Relaxed structures from a DFT study of SiMe3Cl adsorbed on bare RuAl(110)

They can include metastable forms and reference structures, such as a clean host or a free molecule. Learned potentials proposed many of the starting structures, and made any amorphous part.

A slab (Al32C3ClH9Ru32Si), relaxed in r2SCAN+rVV10 with the first 32 atoms held:
78
Lattice="11.9071 0 0 -5.9535 8.4196 0 0 0 27" pbc="T T F"
Al 1.488 0 5
Al 4.465 0 5
Al 7.442 0 5
Al 10.419 0 5
Ru 0 2.105 5
Ru 2.977 2.105 5
Ru 5.954 2.105 5
Ru 8.93 2.105 5
Al -1.488 4.21 5
Al 1.488 4.21 5
Al 4.465 4.21 5
Al 7.442 4.21 5
Ru -2.977 6.315 5
Ru 0 6.315 5
Ru 2.977 6.315 5
Ru 5.954 6.315 5
Ru 0 0 7.105
Ru 2.977 0 7.105
Ru 5.954 0 7.105
Ru 8.93 0 7.105
Al -1.488 2.105 7.105
Al 1.488 2.105 7.105
Al 4.465 2.105 7.105
Al 7.442 2.105 7.105
Ru -2.977 4.21 7.105
Ru 0 4.21 7.105
Ru 2.977 4.21 7.105
Ru 5.954 4.21 7.105
Al -4.465 6.315 7.105
Al -1.488 6.315 7.105
Al 1.488 6.315 7.105
Al 4.465 6.315 7.105
Al 4.462 0.001 9.187
Al 7.444 0.004 9.185
Ru 0.002 2.104 9.189
Ru 2.973 2.111 9.188
Ru 5.95 2.111 9.191
Ru 8.935 2.112 9.189
Al -1.486 4.21 9.196
Al 1.482 4.21 9.186
Al 4.48 4.21 9.211
Al 7.432 4.21 9.227
Ru -2.974 6.308 9.191
Ru 0.002 6.316 9.189
Ru 2.973 6.308 9.19
Ru 5.952 6.307 9.194
Al -4.463 8.416 9.185
Al 4.463 8.417 9.187
Ru 0.008 0 11.279
Ru 5.953 0.001 11.281
Ru 8.925 0.002 11.283
Al -1.48 2.094 11.279
Al 1.488 2.1 11.289
Al 4.455 2.098 11.266
Al 7.441 2.11 11.251
Ru -2.951 4.203 11.312
Ru 0.01 4.21 11.29
Ru 2.956 4.213 11.269
Al -1.482 6.321 11.278
Al 1.484 6.324 11.291
Al 4.46 6.326 11.272
Al 7.443 6.306 11.265
Ru -2.98 8.417 11.289
Ru 5.936 4.206 11.399
H 9.126 3.889 13.459
Cl 5.709 4.251 13.962
H 7.51 1.342 14.12
H -3.101 5.422 14.33
C -3.021 4.34 14.446
C 7.341 1.741 15.125
H -2.154 4.124 15.078
Si 7.343 3.593 15.15
H 6.391 1.344 15.488
H 8.14 1.362 15.769
C 6.955 4.277 16.834
H 6.908 5.367 16.814
H 6 3.9 17.203
H 7.732 3.984 17.546

A slab (Al32C3ClH9Ru32Si), relaxed in r2SCAN+rVV10 with the first 32 atoms held:
78
Lattice="11.9071 0 0 -5.9535 8.4196 0 0 0 27" pbc="T T F"
Al 1.488 0 5
Al 4.465 0 5
Al 7.442 0 5
Al 10.419 0 5
Ru 0 2.105 5
Ru 2.977 2.105 5
Ru 5.954 2.105 5
Ru 8.93 2.105 5
Al -1.488 4.21 5
Al 1.488 4.21 5
Al 4.465 4.21 5
Al 7.442 4.21 5
Ru -2.977 6.315 5
Ru 0 6.315 5
Ru 2.977 6.315 5
Ru 5.954 6.315 5
Ru 0 0 7.105
Ru 2.977 0 7.105
Ru 5.954 0 7.105
Ru 8.93 0 7.105
Al -1.488 2.105 7.105
Al 1.488 2.105 7.105
Al 4.465 2.105 7.105
Al 7.442 2.105 7.105
Ru -2.977 4.21 7.105
Ru 0 4.21 7.105
Ru 2.977 4.21 7.105
Ru 5.954 4.21 7.105
Al -4.465 6.315 7.105
Al -1.488 6.315 7.105
Al 1.488 6.315 7.105
Al 4.465 6.315 7.105
Al 1.486 0.004 9.185
Al 4.467 0.003 9.187
Ru -0.003 2.111 9.191
Ru 2.978 2.113 9.194
Ru 5.957 2.112 9.19
Ru 8.928 2.104 9.189
Al -1.491 4.21 9.196
Al 1.498 4.21 9.227
Al 4.451 4.21 9.211
Al 7.448 4.21 9.186
Ru -2.979 6.315 9.189
Ru -0.005 6.308 9.189
Ru 2.98 6.309 9.191
Ru 5.957 6.309 9.188
Al 1.487 8.416 9.185
Al 4.468 8.419 9.187
Al 1.489 6.31 11.25
Ru 0.003 0.003 11.289
Ru 2.969 0.001 11.279
Al 1.487 2.114 11.265
Al 4.47 2.095 11.272
Al 7.446 2.096 11.291
Al 10.412 2.099 11.277
Ru -0.027 4.217 11.312
Ru 5.975 4.206 11.269
Ru 8.92 4.21 11.29
Al -4.465 6.32 11.289
Al -1.497 6.326 11.279
Al 4.475 6.321 11.267
Ru 0.005 8.418 11.283
Ru 2.977 8.418 11.28
Ru 2.993 4.214 11.399
H -0.206 4.536 13.455
Cl 3.215 4.177 13.963
H 1.404 7.085 14.107
H 0.119 3.004 14.329
C 0.037 4.085 14.442
H -0.831 4.301 15.074
Si 1.578 4.838 15.145
C 1.577 6.69 15.112
H 2.528 7.089 15.47
H 0.781 7.071 15.757
H 2.015 3.072 16.816
C 1.963 4.162 16.832
H 2.915 4.544 17.203
H 1.183 4.453 17.541

A slab (Al32C3ClH9Ru32Si), relaxed in r2SCAN+rVV10 with the first 32 atoms held:
78
Lattice="11.9071 0 0 -5.9535 8.4196 0 0 0 27" pbc="T T F"
Al 1.488 0 5
Al 4.465 0 5
Al 7.442 0 5
Al 10.419 0 5
Ru 0 2.105 5
Ru 2.977 2.105 5
Ru 5.954 2.105 5
Ru 8.93 2.105 5
Al -1.488 4.21 5
Al 1.488 4.21 5
Al 4.465 4.21 5
Al 7.442 4.21 5
Ru -2.977 6.315 5
Ru 0 6.315 5
Ru 2.977 6.315 5
Ru 5.954 6.315 5
Ru 0 0 7.105
Ru 2.977 0 7.105
Ru 5.954 0 7.105
Ru 8.93 0 7.105
Al -1.488 2.105 7.105
Al 1.488 2.105 7.105
Al 4.465 2.105 7.105
Al 7.442 2.105 7.105
Ru -2.977 4.21 7.105
Ru 0 4.21 7.105
Ru 2.977 4.21 7.105
Ru 5.954 4.21 7.105
Al -4.465 6.315 7.105
Al -1.488 6.315 7.105
Al 1.488 6.315 7.105
Al 4.465 6.315 7.105
Al 1.488 0.001 9.188
Al 4.465 0.003 9.187
Al 7.442 0.001 9.188
Ru -0.003 2.107 9.19
Ru 2.975 2.11 9.192
Ru 5.956 2.11 9.193
Ru 8.933 2.108 9.19
Al -1.488 4.21 9.186
Al 1.494 4.21 9.2
Al 4.465 4.21 9.223
Al 7.437 4.211 9.2
Ru -2.974 6.313 9.189
Ru -0.003 6.312 9.19
Ru 2.973 6.311 9.19
Ru 5.957 6.311 9.189
Al 4.465 8.417 9.185
Ru 2.978 0.002 11.285
Ru 5.95 0.002 11.283
Al 1.479 2.098 11.276
Al 4.465 2.111 11.269
Al 7.452 2.095 11.279
Al 10.419 2.101 11.289
Ru -2.963 4.211 11.28
Ru -0.013 4.212 11.28
Ru 2.952 4.21 11.339
Ru 5.979 4.208 11.338
Al -4.459 6.323 11.274
Al -1.489 6.323 11.291
Al 1.482 6.325 11.277
Al 4.466 6.304 11.256
Ru 2.985 8.417 11.283
Ru 5.948 8.418 11.285
H 2.901 4.676 13.385
H 6.031 4.678 13.382
H 2.972 3.07 14.218
H 5.968 3.073 14.218
C 2.944 4.149 14.371
C 5.992 4.152 14.369
H 4.464 7.074 14.376
H 2.014 4.407 14.88
H 6.922 4.415 14.875
Si 4.468 4.772 15.245
C 4.466 6.622 15.375
H 3.582 6.98 15.906
H 5.35 6.982 15.905
Cl 4.47 3.959 17.151

A slab (Al32C3ClH9Ru32Si), relaxed in r2SCAN+rVV10 with the first 32 atoms held:
78
Lattice="11.9071 0 0 -5.9535 8.4196 0 0 0 27" pbc="T T F"
Al 1.488 0 5
Al 4.465 0 5
Al 7.442 0 5
Al 10.419 0 5
Ru 0 2.105 5
Ru 2.977 2.105 5
Ru 5.954 2.105 5
Ru 8.93 2.105 5
Al -1.488 4.21 5
Al 1.488 4.21 5
Al 4.465 4.21 5
Al 7.442 4.21 5
Ru -2.977 6.315 5
Ru 0 6.315 5
Ru 2.977 6.315 5
Ru 5.954 6.315 5
Ru 0 0 7.105
Ru 2.977 0 7.105
Ru 5.954 0 7.105
Ru 8.93 0 7.105
Al -1.488 2.105 7.105
Al 1.488 2.105 7.105
Al 4.465 2.105 7.105
Al 7.442 2.105 7.105
Ru -2.977 4.21 7.105
Ru 0 4.21 7.105
Ru 2.977 4.21 7.105
Ru 5.954 4.21 7.105
Al -4.465 6.315 7.105
Al -1.488 6.315 7.105
Al 1.488 6.315 7.105
Al 4.465 6.315 7.105
Al 4.466 0 9.207
Al 7.444 0.002 9.215
Al 10.416 0.001 9.225
Ru 0.009 2.091 9.2
Ru 2.97 2.088 9.195
Ru 5.953 2.097 9.189
Ru 8.928 2.095 9.19
Al -1.487 4.209 9.181
Al 1.491 4.216 9.165
Al 4.462 4.211 9.182
Al 7.444 4.203 9.166
Ru -2.982 6.329 9.195
Ru 0.003 6.325 9.188
Ru 2.973 6.327 9.191
Ru 5.961 6.327 9.2
Al -4.472 8.418 9.241
Al -1.478 2.179 11.247
Al 4.452 2.182 11.245
Al -1.488 6.236 11.245
Al 4.473 6.24 11.247
Ru 5.871 0.005 11.346
Al 7.438 2.035 11.294
Al 1.502 2.06 11.272
Ru 0.049 4.209 11.261
Ru 2.931 4.225 11.266
Ru 5.997 4.206 11.263
Ru 8.889 4.197 11.263
Al -4.454 6.353 11.269
Al 1.479 6.39 11.297
Ru 9.011 0.004 11.359
Ru -2.889 8.413 11.533
Ru 5.928 8.417 11.543
H 5.644 0.006 13.172
C -1.489 8.417 13.232
Si -4.387 8.405 13.37
Cl 4.341 8.385 13.399
H 4.313 0.878 13.859
H -1.633 7.535 13.858
H 1.646 2.417 14.101
H 7.477 5.963 14.075
C 1.522 1.442 14.578
C -4.454 6.939 14.565
H 0.563 1.44 15.104
H 6.534 7.001 15.157
H 2.308 1.323 15.33
H -3.612 6.994 15.262

A slab (Al32C3ClH9Ru32Si), relaxed in r2SCAN+rVV10 with the first 32 atoms held:
78
Lattice="11.9071 0 0 -5.9535 8.4196 0 0 0 27" pbc="T T F"
Al 1.488 0 5
Al 4.465 0 5
Al 7.442 0 5
Al 10.419 0 5
Ru 0 2.105 5
Ru 2.977 2.105 5
Ru 5.954 2.105 5
Ru 8.93 2.105 5
Al -1.488 4.21 5
Al 1.488 4.21 5
Al 4.465 4.21 5
Al 7.442 4.21 5
Ru -2.977 6.315 5
Ru 0 6.315 5
Ru 2.977 6.315 5
Ru 5.954 6.315 5
Ru 0 0 7.105
Ru 2.977 0 7.105
Ru 5.954 0 7.105
Ru 8.93 0 7.105
Al -1.488 2.105 7.105
Al 1.488 2.105 7.105
Al 4.465 2.105 7.105
Al 7.442 2.105 7.105
Ru -2.977 4.21 7.105
Ru 0 4.21 7.105
Ru 2.977 4.21 7.105
Ru 5.954 4.21 7.105
Al -4.465 6.315 7.105
Al -1.488 6.315 7.105
Al 1.488 6.315 7.105
Al 4.465 6.315 7.105
Al 7.439 0.001 9.208
Al 10.433 0.003 9.242
Ru 0.003 2.101 9.212
Ru 2.972 2.097 9.201
Ru 5.951 2.094 9.189
Ru 8.938 2.089 9.196
Al -1.492 4.214 9.161
Al 1.493 4.213 9.183
Al 4.465 4.202 9.163
Al 7.44 4.21 9.183
Ru -2.974 6.318 9.192
Ru 0.001 6.322 9.182
Ru 2.981 6.332 9.188
Ru 5.943 6.324 9.2
Al -4.465 8.41 9.207
Al -1.492 8.416 9.217
Al 1.491 6.25 11.235
Al 4.472 2.036 11.292
Al 10.405 2.06 11.269
Al 1.486 2.203 11.293
Al 7.448 2.187 11.255
Ru -2.922 4.22 11.264
Ru -0.052 4.224 11.262
Ru 3.022 4.218 11.263
Ru 5.9 4.203 11.263
Al 7.429 6.237 11.262
Al -1.483 6.397 11.284
Al 4.455 6.359 11.261
Ru -3.054 8.383 11.315
Ru 6.04 0.007 11.35
Ru 8.842 -0.001 11.53
Ru 5.974 8.388 11.498
H 0.316 8.392 13.176
C 1.496 8.401 13.231
Cl 1.608 0.725 13.265
Si 4.411 8.381 13.345
H 7.599 0.862 13.859
H 1.65 7.518 13.856
H -1.34 2.388 14.073
H 4.278 5.949 14.066
C 4.462 6.915 14.543
C 10.444 1.414 14.556
H 5.451 6.876 15.011
H 9.524 1.445 15.148
H -0.63 1.27 15.25
H 3.727 7.058 15.341

A slab (Al32C3ClH9Ru32Si), relaxed in rev-vdW-DF2 with the first 32 atoms held:
78
Lattice="11.9714 0 0 -5.9857 8.465 0 0 0 27.1458" pbc="T T F"
Al 1.496 0 5.027
Al 4.489 0 5.027
Al 7.482 0 5.027
Al 10.475 0 5.027
Ru 0 2.116 5.027
Ru 2.993 2.116 5.027
Ru 5.986 2.116 5.027
Ru 8.978 2.116 5.027
Al -1.496 4.233 5.027
Al 1.496 4.233 5.027
Al 4.489 4.233 5.027
Al 7.482 4.233 5.027
Ru -2.993 6.349 5.027
Ru 0 6.349 5.027
Ru 2.993 6.349 5.027
Ru 5.986 6.349 5.027
Ru 0 0 7.143
Ru 2.993 0 7.143
Ru 5.986 0 7.143
Ru 8.978 0 7.143
Al -1.496 2.116 7.143
Al 1.496 2.116 7.143
Al 4.489 2.116 7.143
Al 7.482 2.116 7.143
Ru -2.993 4.233 7.143
Ru 0 4.233 7.143
Ru 2.993 4.233 7.143
Ru 5.986 4.233 7.143
Al -4.489 6.349 7.143
Al -1.496 6.349 7.143
Al 1.496 6.349 7.143
Al 4.489 6.349 7.143
Al 4.486 0.002 9.23
Al 7.485 0.003 9.228
Ru 0.002 2.116 9.239
Ru 2.989 2.123 9.238
Ru 5.983 2.122 9.239
Ru 8.984 2.124 9.237
Al -1.493 4.234 9.235
Al 1.491 4.233 9.228
Ru -2.99 6.343 9.239
Ru 0.002 6.35 9.238
Ru 2.99 6.342 9.24
Ru 5.985 6.341 9.244
Al -4.486 8.462 9.229
Al 4.487 8.462 9.23
Al 4.507 4.232 9.257
Al 7.47 4.233 9.266
Ru 5.985 0 11.321
Ru 8.976 0.001 11.327
Al 4.481 2.11 11.349
Al 7.483 2.117 11.329
Ru -2.965 4.226 11.344
Ru 0.009 4.233 11.331
Ru 2.969 4.235 11.313
Al 7.485 6.343 11.348
Ru -5.979 8.464 11.321
Ru -2.996 8.464 11.333
Al -1.489 2.105 11.363
Al 1.495 2.111 11.372
Ru 5.975 4.228 11.444
Al -1.492 6.356 11.361
Al 1.493 6.357 11.374
Al 4.485 6.357 11.354
H -2.826 4.063 13.555
Cl 5.751 4.273 14.019
H 7.621 1.364 14.156
C -3.038 4.392 14.604
H -3.095 5.49 14.613
C 7.4 1.738 15.168
Si 7.375 3.599 15.245
H -2.164 4.079 15.198
H 6.433 1.316 15.481
H 8.181 1.352 15.843
C 6.918 4.231 16.943
H 6.842 5.328 16.95
H 5.956 3.816 17.276
H 7.688 3.936 17.672

A slab (Al32C3ClH9Ru32Si), relaxed in vdW-DF2 with the first 32 atoms held:
78
Lattice="12.2309 0 0 -6.1155 8.6486 0 0 0 27.7344" pbc="T T F"
Al 1.528 0 5.136
Al 4.586 0 5.136
Al 7.644 0 5.136
Al 10.702 0 5.136
Ru 0 2.162 5.136
Ru 3.058 2.162 5.136
Ru 6.116 2.162 5.136
Ru 9.173 2.162 5.136
Al -1.529 4.324 5.136
Al 1.529 4.324 5.136
Al 4.586 4.324 5.136
Al 7.644 4.324 5.136
Ru -3.058 6.487 5.136
Ru 0 6.487 5.136
Ru 3.058 6.487 5.136
Ru 6.116 6.487 5.136
Ru 0 0 7.298
Ru 3.058 0 7.298
Ru 6.116 0 7.298
Ru 9.173 0 7.298
Al -1.528 2.162 7.298
Al 1.529 2.162 7.298
Al 4.586 2.162 7.298
Al 7.644 2.162 7.298
Ru -3.058 4.324 7.298
Ru 0 4.324 7.298
Ru 3.058 4.324 7.298
Ru 6.116 4.324 7.298
Al -4.586 6.487 7.298
Al -1.528 6.487 7.298
Al 1.529 6.487 7.298
Al 4.586 6.487 7.298
Al 4.583 0.001 9.43
Al 7.648 0.002 9.429
Ru 0.001 2.162 9.437
Ru 3.055 2.168 9.435
Ru 6.114 2.167 9.437
Ru 9.177 2.169 9.434
Al -1.524 4.325 9.431
Al 1.524 4.324 9.428
Ru -3.056 6.482 9.436
Ru 0.001 6.488 9.437
Ru 3.056 6.481 9.436
Ru 6.115 6.482 9.44
Al -4.583 8.647 9.429
Al 4.584 8.647 9.43
Al 4.604 4.324 9.454
Al 7.629 4.325 9.457
Ru 0.004 0.002 11.573
Ru 3.056 0 11.584
Ru 9.172 0.002 11.58
Al -1.524 2.155 11.609
Al 1.528 2.159 11.614
Al 4.581 2.157 11.593
Al 7.646 2.16 11.576
Ru -3.037 4.322 11.578
Ru 0.004 4.325 11.583
Ru 3.04 4.326 11.566
Al -4.584 6.487 11.59
Al -1.525 6.493 11.605
Al 1.527 6.493 11.616
Al 4.582 6.495 11.597
Ru -0.001 8.648 11.573
Ru 6.112 4.322 11.668
H -2.936 4.345 14.195
Cl 5.875 4.364 14.572
H 7.897 1.55 14.692
C -3.173 4.622 15.232
H -3.284 5.708 15.271
C 7.642 1.872 15.705
Si 7.512 3.743 15.834
H -2.312 4.342 15.848
H 6.703 1.389 15.986
H 8.427 1.51 16.377
C 7.018 4.296 17.564
H 6.886 5.38 17.608
H 6.084 3.826 17.879
H 7.797 4.02 18.282

A slab (Al32C3ClH9Ru32Si), relaxed in rev-vdW-DF2 with the first 32 atoms held:
78
Lattice="11.9714 0 0 -5.9857 8.465 0 0 0 27.1458" pbc="T T F"
Al 1.496 0 5.027
Al 4.489 0 5.027
Al 7.482 0 5.027
Al 10.475 0 5.027
Ru 0 2.116 5.027
Ru 2.993 2.116 5.027
Ru 5.986 2.116 5.027
Ru 8.978 2.116 5.027
Al -1.496 4.233 5.027
Al 1.496 4.233 5.027
Al 4.489 4.233 5.027
Al 7.482 4.233 5.027
Ru -2.993 6.349 5.027
Ru 0 6.349 5.027
Ru 2.993 6.349 5.027
Ru 5.986 6.349 5.027
Ru 0 0 7.143
Ru 2.993 0 7.143
Ru 5.986 0 7.143
Ru 8.978 0 7.143
Al -1.496 2.116 7.143
Al 1.496 2.116 7.143
Al 4.489 2.116 7.143
Al 7.482 2.116 7.143
Ru -2.993 4.233 7.143
Ru 0 4.233 7.143
Ru 2.993 4.233 7.143
Ru 5.986 4.233 7.143
Al -4.489 6.349 7.143
Al -1.496 6.349 7.143
Al 1.496 6.349 7.143
Al 4.489 6.349 7.143
Ru 2.989 2.104 9.247
Ru 5.983 2.103 9.238
Ru 8.987 2.099 9.244
Al -1.499 4.239 9.201
Al 1.501 4.236 9.227
Al 4.488 4.224 9.201
Al 7.481 4.233 9.227
Ru -2.991 6.357 9.242
Ru 0.002 6.359 9.232
Ru 2.997 6.37 9.235
Ru 5.974 6.36 9.248
Al 7.486 0.002 9.257
Al 10.487 0.003 9.298
Ru 0.003 2.11 9.257
Al -4.496 8.456 9.254
Al -1.497 8.461 9.27
Al 10.461 2.074 11.342
Al 7.491 2.207 11.332
Ru -2.933 4.247 11.303
Ru -0.058 4.243 11.303
Ru 3.049 4.224 11.303
Ru 5.922 4.222 11.302
Al 1.508 6.266 11.314
Al 7.463 6.262 11.342
Al 4.473 6.388 11.331
Ru 6.085 0.002 11.394
Al 4.497 2.032 11.38
Al 1.489 2.216 11.368
Al -1.488 6.435 11.372
Ru -3.082 8.427 11.359
Ru 6.002 8.435 11.562
Ru 2.9 8.464 11.598
H 0.321 8.44 13.241
C 1.505 8.452 13.307
Cl 1.62 0.635 13.357
Si 4.433 8.432 13.424
H 7.638 0.876 13.935
H 1.66 7.564 13.939
H -1.42 2.414 14.141
H 4.351 5.98 14.128
C 10.48 1.433 14.635
C 4.505 6.953 14.62
H 5.493 6.934 15.111
H -0.629 1.324 15.313
H 9.568 1.43 15.256
H 3.744 7.071 15.41

A slab (Al32C3ClH9Ru32Si), relaxed in vdW-DF2 with the first 32 atoms held:
78
Lattice="12.2309 0 0 -6.1155 8.6486 0 0 0 27.7344" pbc="T T F"
Al 1.528 0 5.136
Al 4.586 0 5.136
Al 7.644 0 5.136
Al 10.702 0 5.136
Ru 0 2.162 5.136
Ru 3.058 2.162 5.136
Ru 6.116 2.162 5.136
Ru 9.173 2.162 5.136
Al -1.529 4.324 5.136
Al 1.529 4.324 5.136
Al 4.586 4.324 5.136
Al 7.644 4.324 5.136
Ru -3.058 6.487 5.136
Ru 0 6.487 5.136
Ru 3.058 6.487 5.136
Ru 6.116 6.487 5.136
Ru 0 0 7.298
Ru 3.058 0 7.298
Ru 6.116 0 7.298
Ru 9.173 0 7.298
Al -1.528 2.162 7.298
Al 1.529 2.162 7.298
Al 4.586 2.162 7.298
Al 7.644 2.162 7.298
Ru -3.058 4.324 7.298
Ru 0 4.324 7.298
Ru 3.058 4.324 7.298
Ru 6.116 4.324 7.298
Al -4.586 6.487 7.298
Al -1.528 6.487 7.298
Al 1.529 6.487 7.298
Al 4.586 6.487 7.298
Ru 6.116 2.147 9.428
Ru 9.181 2.132 9.442
Al -1.534 4.327 9.397
Al 1.531 4.333 9.426
Al 4.588 4.316 9.395
Al 7.643 4.324 9.428
Ru -3.058 6.491 9.434
Ru 0.002 6.5 9.427
Ru 3.058 6.519 9.43
Ru 6.107 6.501 9.445
Al -4.589 8.636 9.444
Al 7.644 0.002 9.46
Al 10.721 0.003 9.51
Ru 0.011 2.15 9.468
Ru 3.049 2.152 9.452
Al -1.532 8.643 9.479
Ru 3.125 4.335 11.544
Ru 6.047 4.314 11.55
Ru -0.074 4.351 11.55
Al 1.541 6.399 11.547
Al 4.563 6.537 11.542
Ru 6.213 0.009 11.626
Al 4.598 2.074 11.598
Al 10.683 2.11 11.559
Al 1.522 2.314 11.625
Al 7.653 2.266 11.563
Ru -2.993 4.334 11.553
Al 7.626 6.389 11.588
Al -1.533 6.593 11.604
Ru -3.166 8.594 11.587
Ru 6.109 8.593 11.827
Ru 9.058 0 11.937
H 0.433 8.638 13.623
Cl 1.704 0.93 13.673
C 1.562 8.639 13.749
Si 4.549 8.559 13.765
H 7.859 0.881 14.349
H 1.739 7.753 14.358
H -1.413 2.352 14.532
H 4.449 6.096 14.473
C 10.748 1.372 15.008
C 4.631 7.056 14.96
H 5.624 7.019 15.421
H 9.848 1.36 15.632
H -0.621 1.249 15.67
H 3.899 7.183 15.764
